Relaxed surfaces of Cu31Ge4Ni (Pm)

Miller indices refer to the conventional cell with roughly a = 7.7 Å, b = 3.6 Å, c = 15.3 Å, beta = 89.5°. A slab's termination, or an adsorbate's site, needn't be the most stable one. Unless it was free, the lattice is the bulk crystal's, which may come from another functional.

A (001) slab (Cu31Ge4Ni), relaxed in RPBE with the first 18 atoms held:
36
Lattice="3.755 0 0 0 7.8289 0 0 0 28.51" pbc="T T F"
Cu 0 1.202 10.978
Cu 0 3.871 10.987
Cu 0 6.453 11.027
Ge 1.878 2.537 12.3
Cu 1.878 5.163 12.331
Cu 1.878 7.742 12.315
Cu 0 1.225 13.621
Cu 0 3.856 13.622
Cu 0 6.456 13.603
Cu 1.878 2.543 14.928
Cu 1.878 5.147 14.919
Cu 1.878 7.774 14.911
Cu 0 1.255 16.221
Cu 0 3.836 16.206
Ge 0 6.457 16.239
Cu 1.878 2.544 17.5
Cu 1.878 5.128 17.558
Cu 1.878 7.79 17.55
Ge 1.878 5.164 7.114
Cu 1.878 2.564 7.228
Cu 1.878 7.76 7.236
Cu 0 1.245 8.377
Cu 0 3.864 8.388
Cu 0 6.457 8.386
Cu 1.878 2.541 9.722
Cu 1.878 5.171 9.74
Cu 1.878 7.747 9.733
Cu 0 1.245 18.783
Cu 0 3.832 18.806
Cu 0 6.47 18.826
Cu 1.878 2.537 20.125
Cu 1.878 5.145 20.17
Cu 1.878 7.775 20.184
Ni 0 1.303 21.216
Cu 0 6.449 21.314
Ge 0 3.743 21.437

A (001) slab with H added as an adsorbate (Cu62Ge8HNi2), relaxed in RPBE with the first 54 atoms held:
73
Lattice="7.51 0 0 0 7.8289 0 0 0 28.51" pbc="T T F"
Ge 1.878 5.164 5.864
Ge 5.633 5.164 5.864
Cu 1.878 2.564 5.978
Cu 5.633 2.564 5.978
Cu 1.878 7.76 5.986
Cu 5.633 7.76 5.986
Cu 0 1.245 7.127
Cu 3.755 1.245 7.127
Cu 0 3.864 7.138
Cu 3.755 3.864 7.138
Cu 0 6.457 7.136
Cu 3.755 6.457 7.136
Cu 1.878 2.541 8.472
Cu 5.633 2.541 8.472
Cu 1.878 5.171 8.49
Cu 5.633 5.171 8.49
Cu 1.878 7.747 8.483
Cu 5.633 7.747 8.483
Cu 0 1.202 9.728
Cu 3.755 1.202 9.728
Cu 0 3.871 9.737
Cu 3.755 3.871 9.737
Cu 0 6.453 9.777
Cu 3.755 6.453 9.777
Ge 1.878 2.537 11.05
Ge 5.633 2.537 11.05
Cu 1.878 5.163 11.081
Cu 5.633 5.163 11.081
Cu 1.878 7.742 11.065
Cu 5.633 7.742 11.065
Cu 0 1.225 12.371
Cu 3.755 1.225 12.371
Cu 0 3.856 12.372
Cu 3.755 3.856 12.372
Cu 0 6.456 12.353
Cu 3.755 6.456 12.353
Cu 1.878 2.543 13.678
Cu 5.633 2.543 13.678
Cu 1.878 5.147 13.669
Cu 5.633 5.147 13.669
Cu 1.878 7.774 13.661
Cu 5.633 7.774 13.661
Cu 0 1.255 14.971
Cu 3.755 1.255 14.971
Cu 0 3.836 14.956
Cu 3.755 3.836 14.956
Ge 0 6.457 14.989
Ge 3.755 6.457 14.989
Cu 1.878 2.544 16.25
Cu 5.633 2.544 16.25
Cu 1.878 5.128 16.308
Cu 5.633 5.128 16.308
Cu 1.878 7.79 16.3
Cu 5.633 7.79 16.3
Cu 0 1.249 17.543
Cu 3.755 1.261 17.54
Cu 0 3.824 17.55
Cu 3.755 3.839 17.551
Cu 0 6.465 17.601
Cu 3.755 6.473 17.585
Cu 1.865 2.546 18.877
Cu 5.645 2.546 18.877
Cu 1.852 5.155 18.925
Cu 5.658 5.155 18.925
Cu 1.895 7.787 18.914
Cu 5.615 7.787 18.914
Ni 0 1.268 20.035
Ni 3.755 1.318 19.968
Cu 3.755 6.445 20.058
Cu 0 6.516 20.144
Ge 0 3.758 20.179
Ge 3.755 3.763 20.155
H 0 0.075 21.102

A (001) slab with H added as an adsorbate (Cu62Ge8HNi2), relaxed in RPBE with the first 54 atoms held:
73
Lattice="7.51 0 0 0 7.8289 0 0 0 28.51" pbc="T T F"
Ge 1.878 5.164 5.864
Ge 5.633 5.164 5.864
Cu 1.878 2.564 5.978
Cu 5.633 2.564 5.978
Cu 1.878 7.76 5.986
Cu 5.633 7.76 5.986
Cu 0 1.245 7.127
Cu 3.755 1.245 7.127
Cu 0 3.864 7.138
Cu 3.755 3.864 7.138
Cu 0 6.457 7.136
Cu 3.755 6.457 7.136
Cu 1.878 2.541 8.472
Cu 5.633 2.541 8.472
Cu 1.878 5.171 8.49
Cu 5.633 5.171 8.49
Cu 1.878 7.747 8.483
Cu 5.633 7.747 8.483
Cu 0 1.202 9.728
Cu 3.755 1.202 9.728
Cu 0 3.871 9.737
Cu 3.755 3.871 9.737
Cu 0 6.453 9.777
Cu 3.755 6.453 9.777
Ge 1.878 2.537 11.05
Ge 5.633 2.537 11.05
Cu 1.878 5.163 11.081
Cu 5.633 5.163 11.081
Cu 1.878 7.742 11.065
Cu 5.633 7.742 11.065
Cu 0 1.225 12.371
Cu 3.755 1.225 12.371
Cu 0 3.856 12.372
Cu 3.755 3.856 12.372
Cu 0 6.456 12.353
Cu 3.755 6.456 12.353
Cu 1.878 2.543 13.678
Cu 5.633 2.543 13.678
Cu 1.878 5.147 13.669
Cu 5.633 5.147 13.669
Cu 1.878 7.774 13.661
Cu 5.633 7.774 13.661
Cu 0 1.255 14.971
Cu 3.755 1.255 14.971
Cu 0 3.836 14.956
Cu 3.755 3.836 14.956
Ge 0 6.457 14.989
Ge 3.755 6.457 14.989
Cu 1.878 2.544 16.25
Cu 5.633 2.544 16.25
Cu 1.878 5.128 16.308
Cu 5.633 5.128 16.308
Cu 1.878 7.79 16.3
Cu 5.633 7.79 16.3
Cu 0.004 1.246 17.534
Cu 3.745 1.254 17.546
Cu 0.014 3.822 17.548
Cu 3.766 3.835 17.547
Cu 0.007 6.463 17.577
Cu 3.738 6.483 17.591
Cu 1.893 2.55 18.882
Cu 5.656 2.551 18.868
Cu 1.89 5.138 18.916
Cu 5.662 5.157 18.905
Cu 5.628 7.787 18.903
Cu 1.899 7.778 18.998
Ni 0.009 1.31 19.999
Ni 3.801 1.324 19.978
Cu 3.81 6.432 20.069
Cu 7.493 6.452 20.102
Ge 0.005 3.781 20.171
Ge 3.787 3.762 20.161
H 0.849 0.049 20.597

A (001) slab with H added as an adsorbate (Cu62Ge8HNi2), relaxed in RPBE with the first 54 atoms held:
73
Lattice="7.51 0 0 0 7.8289 0 0 0 28.51" pbc="T T F"
Ge 1.878 5.164 5.864
Ge 5.633 5.164 5.864
Cu 1.878 2.564 5.978
Cu 5.633 2.564 5.978
Cu 1.878 7.76 5.986
Cu 5.633 7.76 5.986
Cu 0 1.245 7.127
Cu 3.755 1.245 7.127
Cu 0 3.864 7.138
Cu 3.755 3.864 7.138
Cu 0 6.457 7.136
Cu 3.755 6.457 7.136
Cu 1.878 2.541 8.472
Cu 5.633 2.541 8.472
Cu 1.878 5.171 8.49
Cu 5.633 5.171 8.49
Cu 1.878 7.747 8.483
Cu 5.633 7.747 8.483
Cu 0 1.202 9.728
Cu 3.755 1.202 9.728
Cu 0 3.871 9.737
Cu 3.755 3.871 9.737
Cu 0 6.453 9.777
Cu 3.755 6.453 9.777
Ge 1.878 2.537 11.05
Ge 5.633 2.537 11.05
Cu 1.878 5.163 11.081
Cu 5.633 5.163 11.081
Cu 1.878 7.742 11.065
Cu 5.633 7.742 11.065
Cu 0 1.225 12.371
Cu 3.755 1.225 12.371
Cu 0 3.856 12.372
Cu 3.755 3.856 12.372
Cu 0 6.456 12.353
Cu 3.755 6.456 12.353
Cu 1.878 2.543 13.678
Cu 5.633 2.543 13.678
Cu 1.878 5.147 13.669
Cu 5.633 5.147 13.669
Cu 1.878 7.774 13.661
Cu 5.633 7.774 13.661
Cu 0 1.255 14.971
Cu 3.755 1.255 14.971
Cu 0 3.836 14.956
Cu 3.755 3.836 14.956
Ge 0 6.457 14.989
Ge 3.755 6.457 14.989
Cu 1.878 2.544 16.25
Cu 5.633 2.544 16.25
Cu 1.878 5.128 16.308
Cu 5.633 5.128 16.308
Cu 1.878 7.79 16.3
Cu 5.633 7.79 16.3
Cu 3.772 1.249 17.539
Cu 7.493 1.249 17.539
Cu 3.769 3.822 17.55
Cu 7.496 3.822 17.55
Cu 3.76 6.477 17.583
Cu 7.505 6.477 17.583
Cu 1.878 2.589 18.827
Cu 5.633 2.514 18.94
Cu 1.878 5.144 18.918
Cu 5.633 5.151 18.903
Cu 1.878 7.718 18.914
Cu 5.633 7.802 18.968
Ni 0.107 1.308 19.988
Ni 3.648 1.308 19.988
Cu 3.777 6.424 20.074
Cu 7.488 6.424 20.074
H 1.878 1.174 20.209
Ge 3.778 3.779 20.163
Ge 7.487 3.779 20.163

A (001) slab with H added as an adsorbate (Cu62Ge8HNi2), relaxed in RPBE with the first 54 atoms held:
73
Lattice="7.51 0 0 0 7.8289 0 0 0 28.51" pbc="T T F"
Ge 1.878 5.164 5.864
Ge 5.633 5.164 5.864
Cu 1.878 2.564 5.978
Cu 5.633 2.564 5.978
Cu 1.878 7.76 5.986
Cu 5.633 7.76 5.986
Cu 0 1.245 7.127
Cu 3.755 1.245 7.127
Cu 0 3.864 7.138
Cu 3.755 3.864 7.138
Cu 0 6.457 7.136
Cu 3.755 6.457 7.136
Cu 1.878 2.541 8.472
Cu 5.633 2.541 8.472
Cu 1.878 5.171 8.49
Cu 5.633 5.171 8.49
Cu 1.878 7.747 8.483
Cu 5.633 7.747 8.483
Cu 0 1.202 9.728
Cu 3.755 1.202 9.728
Cu 0 3.871 9.737
Cu 3.755 3.871 9.737
Cu 0 6.453 9.777
Cu 3.755 6.453 9.777
Ge 1.878 2.537 11.05
Ge 5.633 2.537 11.05
Cu 1.878 5.163 11.081
Cu 5.633 5.163 11.081
Cu 1.878 7.742 11.065
Cu 5.633 7.742 11.065
Cu 0 1.225 12.371
Cu 3.755 1.225 12.371
Cu 0 3.856 12.372
Cu 3.755 3.856 12.372
Cu 0 6.456 12.353
Cu 3.755 6.456 12.353
Cu 1.878 2.543 13.678
Cu 5.633 2.543 13.678
Cu 1.878 5.147 13.669
Cu 5.633 5.147 13.669
Cu 1.878 7.774 13.661
Cu 5.633 7.774 13.661
Cu 0 1.255 14.971
Cu 3.755 1.255 14.971
Cu 0 3.836 14.956
Cu 3.755 3.836 14.956
Ge 0 6.457 14.989
Ge 3.755 6.457 14.989
Cu 1.878 2.544 16.25
Cu 5.633 2.544 16.25
Cu 1.878 5.128 16.308
Cu 5.633 5.128 16.308
Cu 1.878 7.79 16.3
Cu 5.633 7.79 16.3
Cu 3.755 1.239 17.534
Cu 3.755 3.833 17.541
Cu 0 1.251 17.553
Cu 0 3.819 17.553
Cu 0 6.473 17.587
Cu 3.755 6.471 17.587
Cu 1.888 2.538 18.85
Cu 5.622 2.538 18.85
Cu 1.89 5.14 18.934
Cu 5.62 5.14 18.934
Cu 1.864 7.777 18.939
Cu 5.646 7.777 18.939
Ni 0 1.332 20.028
Ni 3.755 1.302 19.962
Cu 0 6.471 20.086
Cu 3.755 6.466 20.065
Ge 3.755 3.746 20.159
Ge 0 3.775 20.153
H 0 2.288 21.284

A (001) slab with OH added as an adsorbate (Cu62Ge8HNi2O), relaxed in RPBE with the first 54 atoms held:
74
Lattice="7.51 0 0 0 7.8289 0 0 0 28.51" pbc="T T F"
Ge 1.878 5.164 5.864
Ge 5.633 5.164 5.864
Cu 1.878 2.564 5.978
Cu 5.633 2.564 5.978
Cu 1.878 7.76 5.986
Cu 5.633 7.76 5.986
Cu 0 1.245 7.127
Cu 3.755 1.245 7.127
Cu 0 3.864 7.138
Cu 3.755 3.864 7.138
Cu 0 6.457 7.136
Cu 3.755 6.457 7.136
Cu 1.878 2.541 8.472
Cu 5.633 2.541 8.472
Cu 1.878 5.171 8.49
Cu 5.633 5.171 8.49
Cu 1.878 7.747 8.483
Cu 5.633 7.747 8.483
Cu 0 1.202 9.728
Cu 3.755 1.202 9.728
Cu 0 3.871 9.737
Cu 3.755 3.871 9.737
Cu 0 6.453 9.777
Cu 3.755 6.453 9.777
Ge 1.878 2.537 11.05
Ge 5.633 2.537 11.05
Cu 1.878 5.163 11.081
Cu 5.633 5.163 11.081
Cu 1.878 7.742 11.065
Cu 5.633 7.742 11.065
Cu 0 1.225 12.371
Cu 3.755 1.225 12.371
Cu 0 3.856 12.372
Cu 3.755 3.856 12.372
Cu 0 6.456 12.353
Cu 3.755 6.456 12.353
Cu 1.878 2.543 13.678
Cu 5.633 2.543 13.678
Cu 1.878 5.147 13.669
Cu 5.633 5.147 13.669
Cu 1.878 7.774 13.661
Cu 5.633 7.774 13.661
Cu 0 1.255 14.971
Cu 3.755 1.255 14.971
Cu 0 3.836 14.956
Cu 3.755 3.836 14.956
Ge 0 6.457 14.989
Ge 3.755 6.457 14.989
Cu 1.878 2.544 16.25
Cu 5.633 2.544 16.25
Cu 1.878 5.128 16.308
Cu 5.633 5.128 16.308
Cu 1.878 7.79 16.3
Cu 5.633 7.79 16.3
Cu 3.758 1.266 17.53
Cu 3.754 3.842 17.549
Cu 7.504 3.823 17.538
Cu 7.509 1.25 17.585
Cu 3.76 6.479 17.576
Cu 7.509 6.463 17.634
Cu 1.856 2.561 18.863
Cu 5.648 2.559 18.877
Cu 1.862 5.168 18.912
Cu 5.642 5.164 18.92
Cu 1.892 7.797 18.882
Cu 5.62 7.797 18.898
Ni 3.747 1.321 19.95
Cu 3.747 6.469 20.048
Ni 0.008 1.352 20.114
Ge 0.005 3.796 20.172
Ge 3.746 3.768 20.154
Cu 0.013 6.438 20.199
O 7.476 0.073 21.562
H 6.608 0.108 22

A (001) slab with OH added as an adsorbate (Cu62Ge8HNi2O), relaxed in RPBE with the first 54 atoms held:
74
Lattice="7.51 0 0 0 7.8289 0 0 0 28.51" pbc="T T F"
Ge 0 3.743 5.823
Ge 3.755 3.743 5.823
Cu 0 6.449 5.946
Cu 3.755 6.449 5.946
Ni 0 1.303 6.044
Ni 3.755 1.303 6.044
Cu 1.878 2.537 7.135
Cu 5.633 2.537 7.135
Cu 1.878 5.145 7.09
Cu 5.633 5.145 7.09
Cu 1.878 7.775 7.076
Cu 5.633 7.775 7.076
Cu 0 6.47 8.434
Cu 3.755 6.47 8.434
Cu 0 1.245 8.477
Cu 3.755 1.245 8.477
Cu 0 3.832 8.454
Cu 3.755 3.832 8.454
Cu 1.878 5.128 9.702
Cu 5.633 5.128 9.702
Cu 1.878 7.79 9.71
Cu 5.633 7.79 9.71
Cu 1.878 2.544 9.76
Cu 5.633 2.544 9.76
Cu 0 1.255 11.039
Cu 3.755 1.255 11.039
Ge 0 6.457 11.021
Ge 3.755 6.457 11.021
Cu 0 3.836 11.054
Cu 3.755 3.836 11.054
Cu 1.878 2.543 12.332
Cu 5.633 2.543 12.332
Cu 1.878 5.147 12.341
Cu 5.633 5.147 12.341
Cu 1.878 7.774 12.349
Cu 5.633 7.774 12.349
Cu 0 1.225 13.639
Cu 3.755 1.225 13.639
Cu 0 3.856 13.638
Cu 3.755 3.856 13.638
Cu 0 6.456 13.657
Cu 3.755 6.456 13.657
Cu 1.878 5.163 14.929
Cu 5.633 5.163 14.929
Cu 1.878 7.742 14.945
Cu 5.633 7.742 14.945
Ge 1.878 2.537 14.96
Ge 5.633 2.537 14.96
Cu 0 6.453 16.233
Cu 3.755 6.453 16.233
Cu 0 1.202 16.282
Cu 3.755 1.202 16.282
Cu 0 3.871 16.273
Cu 3.755 3.871 16.273
Cu 5.636 2.541 17.536
Cu 1.873 5.173 17.499
Cu 5.631 5.164 17.519
Cu 5.636 7.731 17.529
Cu 1.875 2.539 17.61
Cu 1.875 7.745 17.596
Cu 3.768 1.235 18.845
Cu 7.497 1.234 18.864
Cu 0.014 3.845 18.871
Cu 3.733 3.843 18.863
Cu 0.015 6.445 18.875
Cu 3.732 6.446 18.866
Cu 5.623 2.558 20.018
Cu 5.623 7.744 20.009
Ge 1.881 5.134 20.128
Ge 5.624 5.157 20.119
Cu 1.885 2.591 20.201
Cu 1.888 7.691 20.185
O 1.869 1.217 21.629
H 1.014 1.212 22.091

A (001) slab with OH added as an adsorbate (Cu62Ge8HNi2O), relaxed in RPBE with the first 54 atoms held:
74
Lattice="7.51 0 0 0 7.8289 0 0 0 28.51" pbc="T T F"
Ge 1.878 5.164 5.864
Ge 5.633 5.164 5.864
Cu 1.878 2.564 5.978
Cu 5.633 2.564 5.978
Cu 1.878 7.76 5.986
Cu 5.633 7.76 5.986
Cu 0 1.245 7.127
Cu 3.755 1.245 7.127
Cu 0 3.864 7.138
Cu 3.755 3.864 7.138
Cu 0 6.457 7.136
Cu 3.755 6.457 7.136
Cu 1.878 2.541 8.472
Cu 5.633 2.541 8.472
Cu 1.878 5.171 8.49
Cu 5.633 5.171 8.49
Cu 1.878 7.747 8.483
Cu 5.633 7.747 8.483
Cu 0 1.202 9.728
Cu 3.755 1.202 9.728
Cu 0 3.871 9.737
Cu 3.755 3.871 9.737
Cu 0 6.453 9.777
Cu 3.755 6.453 9.777
Ge 1.878 2.537 11.05
Ge 5.633 2.537 11.05
Cu 1.878 5.163 11.081
Cu 5.633 5.163 11.081
Cu 1.878 7.742 11.065
Cu 5.633 7.742 11.065
Cu 0 1.225 12.371
Cu 3.755 1.225 12.371
Cu 0 3.856 12.372
Cu 3.755 3.856 12.372
Cu 0 6.456 12.353
Cu 3.755 6.456 12.353
Cu 1.878 2.543 13.678
Cu 5.633 2.543 13.678
Cu 1.878 5.147 13.669
Cu 5.633 5.147 13.669
Cu 1.878 7.774 13.661
Cu 5.633 7.774 13.661
Cu 0 1.255 14.971
Cu 3.755 1.255 14.971
Cu 0 3.836 14.956
Cu 3.755 3.836 14.956
Ge 0 6.457 14.989
Ge 3.755 6.457 14.989
Cu 1.878 2.544 16.25
Cu 5.633 2.544 16.25
Cu 1.878 5.128 16.308
Cu 5.633 5.128 16.308
Cu 1.878 7.79 16.3
Cu 5.633 7.79 16.3
Cu 0 1.256 17.52
Cu 3.755 1.253 17.539
Cu 0 3.84 17.53
Cu 3.755 3.831 17.556
Cu 0 6.482 17.555
Cu 3.755 6.462 17.585
Cu 1.87 2.543 18.887
Cu 5.64 2.543 18.887
Cu 1.846 5.136 18.94
Cu 5.664 5.136 18.94
Cu 1.905 7.774 18.922
Cu 5.605 7.774 18.922
Ni 0 1.258 19.929
Ni 3.755 1.306 19.973
Cu 0 6.507 20.015
Cu 3.755 6.433 20.072
Ge 3.755 3.754 20.159
Ge 0 3.707 20.257
O 0 3.737 22.108
H 0 4.65 22.443
